Relaxed structures from a DFT study of As on Ga's site at the Ga core of the Frank partial of vacancy type in GaAs (F-43m)

They can include metastable forms and reference structures, such as a clean host or a free molecule. Learned potentials proposed many of the starting structures, and made any amorphous part.

The host after the guest has left (308 As and 308 Ga atoms), relaxed in r2SCAN:
616
Lattice="21.3215 -21.2769 -1.8854 20.0624 21.2769 1.9412 0 0 16.0337" pbc="T T T"
As 23.97 -11.874 0.048
Ga 26.29 -11.041 0.027
As 26.294 -8.583 0.031
Ga 28.541 -7.616 0.006
As 33.072 -7.456 0.031
Ga 7.867 -6.639 0.042
As 28.516 -5.207 0.019
Ga 24.013 -4.543 0.039
As 7.917 -4.169 0.031
Ga 30.559 -3.881 0.035
As 35.282 -3.736 0.049
Ga 10.281 -3.616 -0.033
Ga 3.354 -2.956 0.029
As 24.106 -2.109 0.038
Ga 29.546 -1.699 0.034
Ga 26.368 -1.223 0.02
As 3.498 -0.47 0.041
As 37.711 -0.355 0.048
As 19.106 -18.342 0.09
Ga 21.493 -17.579 0.092
As 21.583 -15.116 0.071
Ga 23.94 -14.337 0.058
Ga 16.946 -14.1 0.076
As 17.002 -11.635 0.069
Ga 19.348 -10.948 0.063
Ga 12.431 -10.402 0.076
As 19.381 -8.498 0.061
As 12.448 -7.947 0.088
Ga 21.703 -7.753 0.051
Ga 14.816 -7.389 0.058
Ga 35.276 -6.263 0.05
As 21.712 -5.308 0.051
As 14.85 -4.957 0.06
Ga 17.196 -4.327 0.065
Ga 37.64 -2.852 0.054
As 17.25 -1.909 0.088
Ga 19.564 -1.172 0.067
Ga 12.706 -0.594 0.094
Ga 14.959 2.117 0.216
As 12.604 1.737 0.87
Ga 9.473 7.569 1.785
As 7.361 6.184 1.937
As 14.095 7.654 1.923
As 9.535 10.027 1.874
As 16.309 11.025 1.949
Ga 11.687 11.332 1.911
Ga 27.46 -14.29 2.033
As 27.475 -11.788 2.038
Ga 29.689 -10.624 2.014
As 29.764 -8.161 2.03
Ga 25.154 -7.767 2.038
Ga 31.896 -6.786 2.039
As 25.155 -5.316 2.04
Ga 27.415 -4.387 2.022
As 31.893 -4.276 2.039
As 4.507 -3.834 2.031
Ga 6.896 -3.165 2.033
Ga 34.058 -2.936 2.046
As 27.732 -1.956 2.026
Ga 22.999 -1.248 2.047
As 7.174 -0.652 2.022
As 34.068 -0.306 2.039
Ga 4.814 0.318 2.02
Ga 38.952 0.454 2.05
Ga 31.876 0.994 2.027
As 22.993 1.179 2.043
Ga 25.3 1.954 2.03
As 4.97 2.819 2.009
As 32.157 3.477 2.02
Ga 7.377 3.607 2.016
Ga 34.542 4.032 2.022
As 25.303 4.361 2.021
As 18.54 4.524 2.042
Ga 27.648 4.929 2.019
Ga 20.828 5.304 2.025
As 34.652 6.519 2.011
As 27.726 7.362 2.004
As 20.847 7.743 1.991
Ga 30.104 7.866 2.006
Ga 23.161 8.481 1.995
Ga 16.339 8.583 1.961
As 30.126 10.323 1.998
As 23.189 10.925 1.981
Ga 25.529 11.606 1.988
Ga 18.614 11.866 1.963
As 25.564 14.054 1.977
As 18.638 14.322 1.954
Ga 20.978 15.105 1.965
As 21.046 17.564 1.958
As 22.68 -18.407 2.101
Ga 17.938 -17.49 2.092
As 25.119 -15.147 2.066
As 18.063 -15.011 2.079
Ga 20.424 -14.277 2.076
As 20.481 -11.813 2.066
As 13.548 -11.334 2.07
Ga 22.817 -11.044 2.055
Ga 15.9 -10.715 2.072
As 22.844 -8.586 2.052
As 15.925 -8.265 2.073
As 8.961 -7.565 2.054
Ga 18.272 -7.621 2.066
Ga 11.31 -6.962 2.063
As 18.298 -5.185 2.07
As 11.327 -4.478 2.069
Ga 20.612 -4.453 2.058
Ga 13.736 -4.113 2.066
As 20.693 -2.016 2.061
As 13.71 -1.718 2.074
Ga 16.088 -1.075 2.08
As 16.26 1.316 2.091
Ga 18.526 2.094 2.061
Ga 13.997 5.261 2.126
As 11.573 4.745 2.535
As 12.748 1.499 3.385
As 10.85 6.883 3.66
Ga 12.898 8.278 3.904
As 12.893 10.711 3.922
As 15.15 14.249 3.942
As 17.504 17.598 3.947
As 19.97 20.877 3.947
Ga 26.277 -11.04 4.044
As 26.285 -8.58 4.045
As 12.45 -7.935 4.044
Ga 28.517 -7.583 4.026
As 33.077 -7.469 4.042
As 28.503 -5.185 4.035
Ga 24.017 -4.546 4.047
Ga 30.558 -3.879 4.04
As 35.282 -3.737 4.048
Ga 3.355 -2.959 4.027
Ga 29.546 -1.697 4.018
Ga 26.372 -1.229 4.043
As 3.503 -0.475 3.999
Ga 1.163 0.397 3.995
As 30.536 0.501 4.036
Ga 35.361 0.515 4.035
As 26.402 1.151 4.043
Ga 21.864 2.019 4.048
Ga 15.045 2.112 4.027
As 8.556 2.614 4.044
As 35.618 3.048 4.03
Ga 3.75 3.652 3.995
As 28.738 4.119 4.042
As 21.917 4.453 4.036
Ga 31.125 4.481 4.036
Ga 24.224 5.193 4.041
Ga 17.434 5.347 4.045
As 31.212 6.939 4.016
Ga 33.576 7.482 4.018
As 24.274 7.623 4
As 17.441 7.78 3.986
Ga 26.613 8.277 3.987
Ga 19.737 8.586 3.997
As 26.643 10.711 3.986
As 19.75 11.035 3.974
Ga 29.017 11.252 3.999
Ga 15.132 11.771 3.951
Ga 22.077 11.797 3.982
As 22.121 14.254 3.972
Ga 24.475 14.97 3.982
Ga 17.468 15.129 3.955
Ga 19.873 18.399 3.957
As 19.107 -18.343 4.1
Ga 21.494 -17.583 4.105
As 21.581 -15.119 4.083
Ga 23.937 -14.341 4.073
Ga 16.945 -14.106 4.081
As 23.963 -11.877 4.062
As 17.002 -11.64 4.074
Ga 19.348 -10.949 4.071
Ga 12.438 -10.39 4.059
As 19.383 -8.499 4.068
Ga 21.706 -7.755 4.058
Ga 14.815 -7.369 4.083
Ga 7.86 -6.635 4.058
Ga 35.277 -6.265 4.056
As 21.715 -5.31 4.059
As 14.841 -4.932 4.093
Ga 17.192 -4.324 4.075
As 7.902 -4.162 4.062
Ga 37.64 -2.851 4.062
As 24.108 -2.112 4.052
As 17.25 -1.905 4.066
Ga 19.563 -1.166 4.055
Ga 12.711 -0.786 4.134
As 37.71 -0.354 4.052
Ga 8.249 0.112 4.147
As 19.565 1.265 4.09
As 15.173 4.505 4.086
Ga 10.27 -3.64 4.175
Ga 11.03 3.092 4.25
As 10.355 -1.222 4.815
Ga 28.615 1.829 4.798
Ga 9.56 7.326 5.786
As 9.6 9.875 5.831
As 7.349 6.146 5.9
As 13.995 7.524 5.938
Ga 11.687 11.31 5.924
Ga 27.495 -14.311 6.046
As 27.49 -11.804 6.035
Ga 29.718 -10.668 5.956
As 29.776 -8.189 6.003
Ga 31.894 -6.783 6.037
Ga 27.413 -4.379 6.043
As 31.892 -4.269 6.045
As 4.471 -3.849 6.041
As 27.75 -1.95 6.042
As 34.128 -0.336 6.047
Ga 4.667 0.339 6.029
Ga 31.936 0.873 6.037
As 22.947 1.168 6.049
Ga 25.226 1.914 6.037
As 4.953 2.821 5.998
As 32.155 3.413 6.029
Ga 7.377 3.599 6.017
Ga 34.527 4.022 6.033
As 25.345 4.343 6.027
Ga 27.674 5.063 6.024
Ga 20.811 5.293 6.041
As 34.65 6.511 6.025
As 27.712 7.46 6.011
As 20.859 7.735 5.997
Ga 30.108 7.885 6.014
Ga 16.251 8.515 5.979
Ga 23.171 8.482 6.002
As 30.134 10.338 6.006
As 23.19 10.923 5.988
As 16.284 10.979 5.961
Ga 25.534 11.586 5.996
Ga 18.593 11.843 5.974
As 25.563 14.04 5.989
As 18.629 14.306 5.963
Ga 20.971 15.096 5.971
As 21.044 17.559 5.961
As 22.692 -18.406 6.113
Ga 17.935 -17.489 6.101
As 25.137 -15.148 6.074
As 18.06 -15.009 6.089
Ga 20.42 -14.276 6.085
As 20.478 -11.812 6.076
As 13.538 -11.314 6.076
Ga 22.813 -11.042 6.066
Ga 15.899 -10.728 6.078
As 22.842 -8.584 6.063
As 15.926 -8.284 6.075
Ga 25.151 -7.762 6.05
As 8.975 -7.572 6.06
Ga 18.27 -7.626 6.073
Ga 11.36 -7.09 6.076
As 25.155 -5.311 6.052
As 18.294 -5.192 6.076
As 11.412 -4.662 6.083
Ga 20.607 -4.459 6.064
Ga 13.748 -4.01 6.1
Ga 6.838 -3.166 6.063
Ga 34.073 -2.951 6.053
As 20.665 -2.025 6.066
As 13.859 -1.566 6.141
Ga 22.977 -1.259 6.054
Ga 16.208 -1.032 6.087
As 6.925 -0.636 6.083
Ga 38.96 0.452 6.058
As 16.06 1.37 6.133
Ga 18.392 2.11 6.079
As 18.511 4.536 6.069
Ga 13.9 5.076 6.072
As 12.111 3.432 6.383
As 10.385 -1.186 7.341
Ga 28.616 1.831 7.271
As 10.707 6.861 7.842
Ga 12.832 8.2 7.935
As 12.876 10.662 7.934
Ga 26.29 -11.04 8.044
As 26.294 -8.583 8.048
Ga 28.541 -7.615 8.023
As 33.072 -7.456 8.048
As 28.516 -5.207 8.036
As 7.917 -4.169 8.048
Ga 30.559 -3.881 8.05
Ga 10.281 -3.616 7.984
Ga 3.354 -2.956 8.046
Ga 26.369 -1.224 8.038
Ga 8.335 0.208 7.963
Ga 1.161 0.398 8.034
As 30.535 0.5 8.036
As 26.402 1.156 8.032
As 8.587 2.822 8.044
As 35.617 3.045 8.037
Ga 3.77 3.652 8.004
As 28.737 4.125 8.012
As 21.925 4.451 8.039
Ga 31.126 4.482 8.017
Ga 24.229 5.192 8.014
As 31.212 6.94 8.017
Ga 33.572 7.497 8.023
As 24.272 7.622 8.012
As 17.449 7.78 7.981
Ga 26.611 8.274 8.032
Ga 19.743 8.584 7.991
As 26.64 10.708 8.011
As 19.751 11.031 7.98
Ga 29.012 11.249 8.009
Ga 15.112 11.756 7.956
Ga 22.075 11.793 7.989
As 15.144 14.243 7.951
As 22.112 14.247 7.979
Ga 24.461 14.959 7.986
Ga 17.464 15.127 7.963
As 17.506 17.599 7.954
Ga 19.879 18.402 7.964
As 19.995 20.88 7.955
As 19.106 -18.343 8.106
Ga 21.493 -17.579 8.109
As 21.583 -15.116 8.088
Ga 23.941 -14.337 8.075
Ga 16.946 -14.1 8.092
As 23.97 -11.874 8.065
As 17.002 -11.635 8.086
Ga 19.348 -10.948 8.08
Ga 12.431 -10.402 8.093
As 19.381 -8.498 8.078
As 12.448 -7.947 8.105
Ga 21.703 -7.753 8.068
Ga 14.816 -7.389 8.075
Ga 7.867 -6.639 8.059
Ga 35.276 -6.263 8.067
As 21.712 -5.308 8.068
As 14.85 -4.957 8.077
Ga 24.012 -4.543 8.056
Ga 17.196 -4.327 8.082
As 35.282 -3.736 8.066
Ga 37.64 -2.852 8.071
As 24.106 -2.109 8.055
As 17.25 -1.909 8.105
Ga 29.546 -1.699 8.052
Ga 19.564 -1.172 8.084
Ga 12.706 -0.594 8.111
As 3.498 -0.471 8.058
As 37.711 -0.355 8.064
Ga 35.361 0.513 8.06
As 19.571 1.259 8.052
Ga 21.868 2.017 8.054
As 15.114 4.521 8.116
Ga 17.39 5.349 8.078
Ga 14.958 2.117 8.232
Ga 10.734 4.354 8.16
As 12.603 1.737 8.887
Ga 9.474 7.568 9.801
As 14.094 7.654 9.94
As 9.535 10.027 9.891
Ga 11.687 11.333 9.928
Ga 29.689 -10.624 10.03
As 29.764 -8.161 10.046
Ga 27.413 -4.386 10.039
As 4.507 -3.834 10.048
Ga 6.896 -3.165 10.05
As 27.731 -1.955 10.043
As 7.174 -0.652 10.039
Ga 4.814 0.318 10.037
Ga 31.876 0.993 10.044
Ga 25.3 1.954 10.047
As 4.97 2.819 10.026
As 32.157 3.477 10.037
Ga 7.377 3.607 10.033
Ga 34.542 4.032 10.039
As 25.303 4.361 10.038
Ga 27.648 4.928 10.036
Ga 20.828 5.304 10.041
As 7.361 6.184 9.954
As 34.652 6.519 10.028
As 27.726 7.362 10.021
As 20.847 7.743 10.008
Ga 30.104 7.866 10.023
Ga 23.161 8.481 10.012
Ga 16.339 8.583 9.978
As 30.126 10.323 10.015
As 23.189 10.925 9.998
As 16.309 11.025 9.965
Ga 25.529 11.606 10.004
Ga 18.614 11.866 9.98
As 25.564 14.054 9.994
As 18.638 14.322 9.971
Ga 20.978 15.105 9.982
As 21.046 17.564 9.974
As 22.68 -18.407 10.118
Ga 17.938 -17.49 10.109
As 25.119 -15.147 10.082
As 18.063 -15.011 10.096
Ga 20.424 -14.277 10.093
Ga 27.46 -14.29 10.05
As 20.48 -11.813 10.083
As 27.475 -11.788 10.055
As 13.548 -11.334 10.086
Ga 22.817 -11.044 10.072
Ga 15.9 -10.715 10.089
As 22.844 -8.586 10.069
As 15.925 -8.265 10.09
Ga 25.154 -7.766 10.055
As 8.961 -7.565 10.071
Ga 18.272 -7.621 10.083
Ga 11.31 -6.962 10.08
Ga 31.896 -6.785 10.056
As 25.155 -5.316 10.057
As 18.298 -5.185 10.087
As 11.326 -4.478 10.086
Ga 20.612 -4.453 10.075
As 31.892 -4.274 10.056
Ga 13.736 -4.113 10.082
Ga 34.058 -2.935 10.063
As 20.693 -2.016 10.077
As 13.71 -1.718 10.091
Ga 22.999 -1.248 10.064
Ga 16.087 -1.075 10.097
As 34.067 -0.306 10.056
Ga 38.952 0.454 10.067
As 22.993 1.179 10.06
As 16.26 1.316 10.108
Ga 18.526 2.094 10.077
As 18.54 4.524 10.059
Ga 13.997 5.261 10.143
As 11.573 4.745 10.553
As 12.748 1.499 11.403
As 10.85 6.883 11.678
Ga 12.898 8.279 11.921
As 12.893 10.711 11.939
Ga 28.517 -7.582 12.043
Ga 3.355 -2.959 12.044
Ga 29.544 -1.698 12.034
As 3.503 -0.475 12.016
Ga 1.163 0.397 12.011
Ga 15.045 2.111 12.044
As 35.618 3.048 12.047
Ga 3.75 3.652 12.011
As 31.212 6.939 12.033
Ga 33.576 7.482 12.035
As 24.274 7.623 12.017
As 17.441 7.78 12.003
Ga 26.613 8.277 12.003
Ga 19.737 8.586 12.014
As 26.643 10.711 12.002
As 19.75 11.035 11.991
Ga 29.017 11.252 12.016
Ga 15.132 11.771 11.968
Ga 22.077 11.797 11.999
As 15.15 14.249 11.959
As 22.121 14.254 11.988
Ga 24.475 14.97 11.999
Ga 17.468 15.129 11.972
As 17.504 17.598 11.964
Ga 19.873 18.399 11.973
As 19.97 20.877 11.964
As 19.107 -18.343 12.117
Ga 21.494 -17.583 12.122
As 21.581 -15.119 12.1
Ga 23.937 -14.341 12.09
Ga 16.945 -14.106 12.098
As 23.963 -11.876 12.079
As 17.002 -11.64 12.091
Ga 26.277 -11.04 12.06
Ga 19.348 -10.949 12.088
Ga 12.438 -10.39 12.075
As 26.285 -8.58 12.062
As 19.383 -8.5 12.085
As 12.45 -7.935 12.061
Ga 21.705 -7.755 12.075
As 33.077 -7.468 12.058
Ga 14.815 -7.369 12.1
Ga 7.86 -6.635 12.075
Ga 35.277 -6.264 12.073
As 21.715 -5.31 12.076
As 28.501 -5.184 12.051
As 14.841 -4.932 12.11
Ga 24.016 -4.545 12.064
Ga 17.192 -4.324 12.092
As 7.902 -4.162 12.079
Ga 30.557 -3.879 12.057
As 35.282 -3.737 12.065
Ga 37.64 -2.851 12.079
As 24.107 -2.111 12.069
As 17.25 -1.905 12.082
Ga 19.563 -1.166 12.072
Ga 26.371 -1.229 12.061
As 37.71 -0.354 12.069
As 30.535 0.5 12.053
Ga 35.36 0.515 12.052
As 26.401 1.152 12.06
As 19.565 1.265 12.107
Ga 21.864 2.019 12.065
As 8.556 2.614 12.061
As 28.737 4.119 12.059
As 15.173 4.505 12.103
As 21.917 4.453 12.053
Ga 31.125 4.48 12.053
Ga 24.223 5.194 12.058
Ga 17.434 5.347 12.062
Ga 10.27 -3.641 12.192
Ga 12.711 -0.786 12.151
Ga 8.249 0.112 12.164
Ga 11.03 3.092 12.267
As 10.355 -1.222 12.832
Ga 28.615 1.829 12.815
Ga 9.56 7.327 13.802
As 9.6 9.876 13.848
As 7.349 6.147 13.916
Ga 11.687 11.311 13.941
Ga 29.718 -10.668 13.973
As 29.776 -8.189 14.02
Ga 4.667 0.339 14.046
As 4.953 2.821 14.015
As 32.154 3.413 14.046
Ga 7.377 3.6 14.033
Ga 34.527 4.022 14.05
As 25.344 4.343 14.044
Ga 27.673 5.063 14.041
As 34.65 6.511 14.042
As 13.995 7.524 13.955
As 27.712 7.46 14.028
As 20.86 7.735 14.014
Ga 30.108 7.885 14.031
Ga 16.251 8.515 13.996
Ga 23.171 8.482 14.019
As 30.134 10.338 14.023
As 23.19 10.924 14.005
As 16.284 10.979 13.978
Ga 25.534 11.586 14.012
Ga 18.593 11.843 13.991
As 25.563 14.04 14.006
As 18.629 14.306 13.979
Ga 20.971 15.096 13.988
As 21.044 17.559 13.978
As 22.692 -18.406 14.13
Ga 17.935 -17.489 14.118
As 25.137 -15.148 14.091
As 18.06 -15.009 14.105
Ga 20.42 -14.276 14.102
Ga 27.494 -14.311 14.063
As 20.478 -11.812 14.093
As 27.49 -11.804 14.052
As 13.538 -11.314 14.093
Ga 22.813 -11.042 14.083
Ga 15.899 -10.728 14.094
As 22.842 -8.584 14.08
As 15.926 -8.284 14.092
Ga 25.151 -7.762 14.067
As 8.975 -7.572 14.077
Ga 18.27 -7.627 14.09
Ga 11.36 -7.09 14.093
Ga 31.894 -6.782 14.055
As 25.155 -5.311 14.069
As 18.294 -5.192 14.092
As 11.412 -4.662 14.1
Ga 20.607 -4.459 14.081
Ga 27.413 -4.378 14.06
As 31.891 -4.268 14.062
Ga 13.748 -4.01 14.116
As 4.471 -3.849 14.057
Ga 6.838 -3.166 14.08
Ga 34.073 -2.951 14.071
As 20.665 -2.025 14.083
As 27.75 -1.95 14.059
Ga 22.976 -1.259 14.071
Ga 16.209 -1.032 14.104
As 6.925 -0.636 14.1
As 34.128 -0.337 14.064
Ga 38.96 0.452 14.075
Ga 31.936 0.872 14.053
As 22.947 1.168 14.066
As 16.06 1.37 14.15
Ga 25.225 1.914 14.054
Ga 18.392 2.11 14.095
As 18.511 4.536 14.086
Ga 13.9 5.076 14.089
Ga 20.811 5.293 14.058
As 13.859 -1.566 14.158
As 12.11 3.433 14.401
Ga 28.617 1.83 15.288
As 10.385 -1.186 15.358
As 10.706 6.862 15.859
Ga 8.335 0.208 15.979
As 26.403 1.157 16.048
Ga 3.77 3.652 16.021
As 28.737 4.125 16.028
Ga 31.126 4.482 16.034
Ga 24.229 5.192 16.031
As 31.212 6.94 16.034
Ga 33.572 7.497 16.04
As 24.272 7.622 16.029
As 17.449 7.78 15.997
Ga 12.832 8.201 15.952
Ga 26.611 8.275 16.049
Ga 19.743 8.584 16.008
As 12.876 10.662 15.951
As 26.64 10.708 16.028
As 19.751 11.031 15.996
Ga 29.012 11.249 16.026
Ga 15.112 11.756 15.973
Ga 22.075 11.793 16.006
As 15.144 14.243 15.967
As 22.112 14.247 15.996
Ga 24.461 14.959 16.003
Ga 17.464 15.127 15.979
As 17.506 17.599 15.971
Ga 19.879 18.402 15.981
As 19.995 20.88 15.972
Ga 1.161 0.398 16.051
As 30.536 0.5 16.052
Ga 35.361 0.513 16.077
As 19.571 1.259 16.069
Ga 21.868 2.017 16.071
As 8.587 2.822 16.061
As 35.617 3.045 16.054
As 15.114 4.521 16.133
As 21.925 4.451 16.056
Ga 17.39 5.349 16.095
Ga 10.732 4.356 16.176
